Relaxed surfaces of Ti8W11TaN20 (Pm)

Miller indices refer to the conventional cell with roughly a = 5.7 Å, b = 5.6 Å, c = 12.5 Å, beta = 96.6°. A slab's termination, or an adsorbate's site, needn't be the most stable one. Unless it was free, the lattice is the bulk crystal's, which may come from another functional.

A (001) slab (20 N, 1 Ta, 8 Ti and 11 W atoms), relaxed in r2SCAN with the first 16 atoms held:
40
Lattice="5.588 0 0 0 5.7151 0 0 0 25.6335" pbc="T T F"
N 1.414 1.43 10.753
N 4.174 1.43 10.753
N 1.413 4.286 10.754
N 4.174 4.286 10.754
W 0 1.429 12.415
Ti 2.794 1.429 12.375
W 0 4.287 12.414
Ti 2.794 4.287 12.377
N 1.385 0.001 13.228
N 4.202 0.001 13.228
N 1.386 2.857 13.228
N 4.202 2.857 13.228
Ti 0 0.007 14.841
Ti 0 2.851 14.84
W 2.794 0.002 14.872
W 2.794 2.855 14.872
W 0 1.43 7.515
Ti 2.794 1.429 7.468
W 0 4.286 7.515
Ti 2.794 4.287 7.469
N 1.402 0 8.263
N 4.185 0 8.263
N 1.403 2.858 8.263
N 4.185 2.858 8.263
Ti 0 0 9.906
W 2.794 0.001 9.945
Ti 0 2.858 9.906
W 2.794 2.858 9.945
N 1.412 1.429 15.668
N 4.176 1.429 15.668
N 1.425 4.286 15.677
N 4.163 4.286 15.677
W 0 1.429 17.332
W 2.794 1.429 17.349
W 2.794 4.286 17.324
Ta 0 4.286 17.395
N 1.422 0.021 18.039
N 4.166 0.021 18.039
N 1.422 2.837 18.039
N 4.166 2.837 18.039

A (101) slab (60 N, 3 Ta, 24 Ti and 33 W atoms), relaxed in r2SCAN with the first 40 atoms held:
120
Lattice="5.588 0 0 0 14.3044 0 0 0 28.1334" pbc="T T F"
N 1.385 1.429 12.413
N 4.202 1.429 12.413
N 1.414 4.286 12.415
N 4.174 4.286 12.415
N 1.385 7.145 12.416
N 4.202 7.145 12.416
N 1.415 10.009 12.407
N 4.173 10.009 12.407
N 1.412 12.892 12.401
N 4.176 12.892 12.401
Ti 0 0.035 13.224
W 2.794 0.005 13.236
W 0 2.846 13.244
Ti 2.794 2.881 13.224
Ti 0 5.724 13.235
W 2.794 5.7 13.249
W 0 8.552 13.249
Ti 2.794 8.573 13.237
Ta 0 11.45 13.232
W 2.794 11.467 13.222
N 1.4 0.007 14.881
N 4.188 0.007 14.881
N 1.386 2.856 14.887
N 4.202 2.856 14.887
N 1.413 5.713 14.89
N 4.174 5.713 14.89
N 1.381 8.572 14.891
N 4.207 8.572 14.891
N 1.415 11.443 14.893
N 4.173 11.443 14.893
W 2.794 1.43 15.707
Ti 0 1.455 15.687
W 0 4.275 15.719
Ti 2.794 4.307 15.701
W 2.794 7.128 15.724
Ti 0 7.151 15.711
W 0 9.984 15.732
Ti 2.794 10.005 15.72
W 0 12.88 15.706
W 2.794 12.882 15.705
N 1.401 1.435 7.648
N 4.187 1.435 7.648
N 1.405 7.172 7.615
N 4.183 7.172 7.615
N 1.449 10.026 7.594
N 4.139 10.026 7.594
N 1.398 12.871 7.631
N 4.19 12.871 7.631
N 1.389 4.304 7.657
N 4.199 4.304 7.657
Ti 2.794 0.029 8.184
Ti 0 2.863 8.194
Ti 2.794 5.716 8.196
Ta 0 8.603 8.196
W 2.794 8.566 8.244
Ti 0 11.482 8.171
W 0 0.012 8.282
W 2.794 2.851 8.299
W 0 5.672 8.292
W 2.794 11.472 8.25
N 1.408 8.594 9.942
N 4.18 8.594 9.942
N 1.422 11.442 9.933
N 4.166 11.442 9.933
N 1.428 2.857 9.961
N 4.16 2.857 9.961
N 1.369 5.724 9.961
N 4.219 5.724 9.961
N 1.374 14.297 9.952
N 4.214 14.297 9.952
Ti 2.794 1.456 10.744
W 0 10.025 10.743
W 2.794 10.014 10.746
Ti 0 12.898 10.723
W 0 1.412 10.768
Ti 0 4.305 10.751
W 2.794 4.272 10.776
W 0 7.125 10.774
Ti 2.794 7.158 10.756
W 2.794 12.877 10.759
N 1.413 12.863 17.35
N 4.175 12.863 17.35
N 1.423 1.436 17.354
N 4.165 1.436 17.354
N 1.381 4.281 17.356
N 4.207 4.281 17.356
N 1.418 7.135 17.357
N 4.17 7.135 17.357
N 1.379 9.994 17.355
N 4.209 9.994 17.355
Ta 0 0.005 18.198
W 2.794 0 18.196
Ti 0 2.889 18.199
W 2.794 2.861 18.181
W 0 5.686 18.187
Ti 2.794 5.73 18.171
W 2.794 8.538 18.194
Ti 0 8.571 18.187
W 0 11.394 18.196
Ti 2.794 11.427 18.181
N 1.421 2.886 19.84
N 4.167 2.886 19.84
N 1.383 5.705 19.822
N 4.205 5.705 19.822
N 1.408 8.554 19.834
N 4.18 8.554 19.834
N 1.392 11.406 19.821
N 4.196 11.406 19.821
N 1.401 14.27 19.864
N 4.187 14.27 19.864
W 0 1.429 20.607
W 2.794 1.448 20.581
W 2.794 4.288 20.582
W 0 7.101 20.581
W 2.794 9.976 20.571
W 0 12.806 20.593
Ti 0 4.362 20.692
Ti 2.794 7.16 20.652
Ti 0 10.006 20.658
Ti 2.794 12.836 20.673

A (10-2) slab (60 N, 3 Ta, 24 Ti and 33 W atoms), relaxed in r2SCAN with the first 44 atoms held:
120
Lattice="5.588 0 0 0 15.924 0 0 0 28.3779" pbc="T T F"
W 0 5.928 11.898
W 2.794 5.93 11.899
N 1.381 1.546 12.033
N 4.207 1.546 12.033
W 2.794 8.748 12.34
Ti 0 8.77 12.364
N 1.415 4.382 12.478
N 4.173 4.382 12.478
W 0 11.56 12.771
Ti 2.794 11.588 12.794
N 1.4 7.214 12.935
N 4.188 7.214 12.935
Ti 0 14.399 13.227
W 2.794 14.378 13.209
N 1.385 10.028 13.371
N 4.202 10.028 13.371
W 0 1.27 13.653
Ti 2.794 1.29 13.668
N 1.413 12.851 13.813
N 4.174 12.851 13.813
Ta 0 4.131 14.119
W 2.794 4.147 14.132
N 1.385 15.676 14.257
N 4.202 15.676 14.257
Ti 0 6.984 14.577
W 2.794 6.956 14.56
N 1.415 2.58 14.711
N 4.173 2.58 14.711
W 0 9.764 14.993
Ti 2.794 9.795 15.019
N 1.412 5.426 15.164
N 4.176 5.426 15.164
W 2.794 12.584 15.434
Ti 0 12.604 15.45
N 1.386 8.235 15.595
N 4.202 8.235 15.595
W 0 15.406 15.869
Ti 2.794 15.425 15.885
N 1.414 11.057 16.038
N 4.174 11.057 16.038
W 0 2.339 16.345
W 2.794 2.341 16.347
N 1.381 13.881 16.48
N 4.207 13.881 16.48
W 0 9.594 7.595
W 2.794 9.59 7.594
Ti 0 12.475 7.857
W 2.794 12.368 7.96
N 1.417 8.166 8.058
N 4.171 8.166 8.058
W 0 15.122 8.428
Ti 2.794 15.172 8.371
N 1.414 10.892 8.522
N 4.174 10.892 8.522
W 2.794 2.023 8.819
Ti 0 2.073 8.784
N 1.385 13.629 8.951
N 4.203 13.629 8.951
Ti 2.794 4.806 9.248
N 1.411 0.513 9.372
N 4.176 0.513 9.372
W 0 4.771 9.357
Ta 0 7.692 9.567
W 2.794 7.746 9.643
N 1.409 3.289 9.846
N 4.179 3.289 9.846
Ti 0 10.594 10.129
W 2.794 10.558 10.14
N 1.413 6.158 10.215
N 4.175 6.158 10.215
W 0 13.346 10.562
Ti 2.794 13.388 10.582
N 1.425 9.003 10.727
N 4.163 9.003 10.727
W 2.794 0.24 10.988
Ti 0 0.269 11.003
N 1.382 11.831 11.167
N 4.206 11.831 11.167
W 0 3.04 11.437
Ti 2.794 3.078 11.457
N 1.418 14.646 11.602
N 4.17 14.646 11.602
Ti 0 5.168 16.813
W 2.794 5.157 16.778
N 1.403 0.804 16.912
N 4.185 0.804 16.912
W 0 7.957 17.213
Ti 2.794 7.995 17.241
N 1.418 3.611 17.366
N 4.17 3.611 17.366
Ti 0 10.81 17.662
W 2.794 10.791 17.655
N 1.376 6.42 17.794
N 4.212 6.42 17.794
W 0 13.647 18.131
Ti 2.794 13.712 18.142
N 1.427 9.241 18.229
N 4.161 9.241 18.229
W 2.794 0.532 18.593
Ta 0 0.555 18.626
N 1.384 12.111 18.711
N 4.204 12.111 18.711
W 2.794 3.367 19.024
N 1.422 14.974 19.014
N 4.166 14.974 19.014
Ti 0 3.358 19.101
W 0 6.136 19.441
N 1.448 1.853 19.462
N 4.14 1.853 19.462
Ti 2.794 6.145 19.52
N 1.395 4.649 19.865
N 4.193 4.649 19.865
Ti 0 8.889 19.939
W 2.794 8.904 19.875
W 0 11.596 20.221
N 1.404 7.455 20.295
N 4.184 7.455 20.295
Ti 2.794 11.622 20.323
N 1.403 10.285 20.712
N 4.185 10.285 20.712
